Computed properties of LiCs3BrICl2 (P4/mmm)

This crystal was derived from KTl3BrI3 (Pm-3m; itself a randomly generated crystal) by replacing Tl by Cs, then replacing 66.7% of the I by Cl in an ordered pattern, then replacing K by Li.

Method
PBEsol: plane-wave DFT (Quantum ESPRESSO), gave the structure
HSE06@PBE: hybrid DFT (GPAW), at the PBEsol geometry
PET-OMat-S: machine-learned potential, relaxed for itself
r2SCAN: meta-GGA DFT (VASP), at the PBEsol geometry

Computing times, on virtual CPUs of a shared server
Method | k-points | One run
PBEsol (Quantum ESPRESSO) | 4×4×4 | 4.1 min on 2 CPUs
r2SCAN (VASP) | 4×4×4 | not given
HSE06@PBE (GPAW) | 2×2×2 | not given
PET-OMat-S | n/a | under 1 s on 1 CPU
One run is the wall time to compute the 8-atom cell from scratch, at fixed geometry with those k-points, plus any analysis of its bands, orbitals and charges, which differs between methods.

A machine-learned potential finds that this structure, once disturbed, distorts and gains at least 154 meV per atom. Spin-orbit coupling is left out of the properties listed below, though the crystal holds I. The formation energy's elemental references include the Br2 molecule and the I2 molecule.

Properties
Property | Method and value
Band gap (eV) | PBEsol gives 3.44, HSE06@PBE gives 4.44, r2SCAN gives 4.11
Formation energy (eV/atom) | PBEsol gives −1.686, PET-OMat-S gives −1.720
Volume per atom (Å³) | PBEsol gives 42.62, PET-OMat-S gives 46.01
Bulk modulus (GPa) | PET-OMat-S gives 11

In PBEsol the gap is direct; the valence edge is mainly Br p.

Stability
At 0 K, PET-OMat-S finds it unstable, with imaginary vibration at the zone centre (down to 177i cm⁻¹).

Structure
data_LiCs3BrICl2
_symmetry_space_group_name_H-M 'P4/mmm'
_symmetry_Int_Tables_number 123
_cell_length_a 7.129
_cell_length_b 7.129
_cell_length_c 6.708
_cell_angle_alpha 90
_cell_angle_beta 90
_cell_angle_gamma 90
loop_
_atom_site_label
_atom_site_fract_x
_atom_site_fract_y
_atom_site_fract_z
Li1 0.5 0.5 0.5
Br1 0 0 0
Cl1 0 0.5 0.5
I1 0.5 0.5 0
Cs1 0 0 0.5
Cs2 0 0.5 0